Relaxed structures: I4/mmm MoSi2(001) on I-42d SiO2(110)

5 cells of MoSi2(001) on 2 of SiO2(110), with [2-10] along [1-10]; the film is strained by +2.1% and −3.4% in the plane and +0.7% along its normal. The learned potential PET-MAD placed the film on the substrate, for up to three pairs of terminations. DFT then relaxed up to 6 Å on each side of the interface, with the rest of the substrate held and the rest of the film rigid, and the same atoms of each slab alone.

The interface (15 Mo, 44 O and 52 Si atoms), relaxed in r2SCAN+rVV10:
111
Lattice="4.7502 5.0174 0 -5.2997 5.0174 0 0 0 44.8" pbc="T T F"
O 0.726 2.079 7.26
O 0.452 7.096 7.26
Si 1.906 2.477 8.115
Si 1.631 7.495 8.115
O -2.53 3.944 8.394
O 2.495 3.944 8.394
O -2.566 6.505 9.082
O 2.459 6.505 9.082
Si -2.771 4.988 9.605
Si 2.254 4.988 9.605
O -4.275 4.742 10.136
O 0.75 4.742 10.136
O -1.76 4.736 10.832
O 3.265 4.736 10.832
Si -5.288 5.017 11.358
Si -0.263 5.017 11.358
O 0.188 1.528 11.846
O -0.087 6.546 11.846
O 0.05 4.034 12.597
O -0.225 9.051 12.597
Si -0.137 2.509 13.088
Si -0.412 7.526 13.088
O -1.65 2.238 13.579
O -1.925 7.256 13.579
O 0.863 2.238 14.325
O 0.588 7.256 14.325
Si -2.65 2.509 14.815
Si 2.375 2.509 14.815
O -2.462 4.034 15.306
O 2.563 4.034 15.306
O -2.6 6.543 16.052
O 2.425 6.543 16.052
Si -2.787 5.017 16.543
Si 2.238 5.017 16.543
O -4.3 4.747 17.034
O 0.725 4.747 17.034
O -1.787 4.747 17.779
O 3.238 4.747 17.779
Si 0 0 18.27
Si -0.275 5.017 18.27
O 0.188 1.525 18.761
O -0.087 6.543 18.761
O 0.05 4.034 19.507
O -0.225 9.051 19.507
Si -0.137 2.509 19.997
Si -0.412 7.526 19.997
O -1.622 2.103 20.496
O -1.947 7.4 20.482
O 0.56 7.121 21.207
O 0.876 2.347 21.261
Si 2.065 7.452 21.667
Si 2.395 2.588 21.767
O -2.605 4.029 21.9
O 2.611 4.038 22.466
O -2.504 6.502 22.866
O 2.337 6.596 23.007
Si -2.374 4.941 23.202
O -0.899 4.561 23.735
Si 2.597 5.136 23.659
O -3.504 4.576 24.295
O 4.015 5.261 24.438
O 1.46 4.754 24.765
Si -0.143 4.736 25.159
Si -4.606 5.325 25.213
O 1.231 1.85 25.554
O -0.499 6.262 25.692
Si -1.197 3.554 27.051
Si 1.521 2.257 27.173
Si -4.57 4.394 27.317
Si -0.535 6.463 27.333
Si 2.526 5.419 27.436
Mo -2.526 5.412 28.55
Mo -0.355 1.443 28.584
Mo 0.611 4.385 28.569
Mo 1.395 7.488 28.589
Mo -1.719 8.386 28.585
Si -1.388 3.436 29.82
Si -4.509 4.425 29.838
Si 1.63 2.39 29.852
Si 2.491 5.427 29.885
Si -0.54 6.427 29.852
Si -0.301 1.417 31.186
Si 0.538 4.417 31.181
Si -2.528 5.426 31.172
Si 1.381 7.446 31.164
Si -1.685 8.425 31.168
Mo 1.656 2.415 32.474
Mo -1.414 3.418 32.474
Mo -4.484 4.421 32.474
Mo 2.496 5.425 32.474
Mo -0.574 6.429 32.474
Si -0.299 1.412 33.755
Si 0.541 4.422 33.755
Si -2.529 5.426 33.755
Si 1.381 7.433 33.755
Si -1.689 8.436 33.755
Si 1.656 2.415 35.064
Si -1.414 3.419 35.064
Si -4.484 4.422 35.064
Si 2.496 5.426 35.064
Si -0.574 6.429 35.064
Mo -0.299 1.411 36.316
Mo 0.541 4.422 36.316
Mo -2.529 5.425 36.316
Mo 1.381 7.432 36.316
Mo -1.689 8.436 36.316
Si 1.657 2.416 37.575
Si -1.413 3.42 37.575
Si -4.483 4.423 37.575
Si 2.497 5.427 37.575
Si -0.573 6.43 37.575

The strained slab of I4/mmm MoSi2(001) alone (15 Mo and 30 Si atoms), relaxed in r2SCAN+rVV10:
45
Lattice="4.7502 5.0174 0 -5.2997 5.0174 0 0 0 24" pbc="T T F"
Si 1.624 2.439 6.887
Si -1.446 3.443 6.887
Si -4.516 4.446 6.887
Si 2.464 5.45 6.887
Si -0.605 6.453 6.887
Mo -0.331 1.436 8.098
Mo 0.509 4.446 8.098
Mo -2.56 5.45 8.098
Mo 1.35 7.457 8.098
Mo -1.72 8.46 8.098
Si 1.624 2.439 9.391
Si -1.445 3.442 9.391
Si -4.515 4.446 9.391
Si 2.465 5.45 9.391
Si -0.605 6.453 9.391
Si -0.33 1.435 10.704
Si 0.51 4.446 10.704
Si -2.56 5.449 10.704
Si 1.35 7.456 10.704
Si -1.72 8.46 10.704
Mo 1.625 2.438 12.002
Mo -1.445 3.442 12.002
Mo -4.515 4.445 12.002
Mo 2.465 5.449 12.002
Mo -0.605 6.452 12.002
Si -0.33 1.436 13.282
Si 0.51 4.446 13.282
Si -2.56 5.449 13.282
Si 1.35 7.457 13.282
Si -1.72 8.46 13.282
Si 1.625 2.439 14.591
Si -1.445 3.443 14.591
Si -4.514 4.446 14.591
Si 2.465 5.45 14.591
Si -0.604 6.453 14.591
Mo -0.33 1.435 15.844
Mo 0.51 4.445 15.844
Mo -2.56 5.449 15.844
Mo 1.35 7.456 15.844
Mo -1.72 8.459 15.844
Si 1.626 2.44 17.102
Si -1.444 3.444 17.102
Si -4.514 4.447 17.102
Si 2.466 5.451 17.102
Si -0.604 6.454 17.102
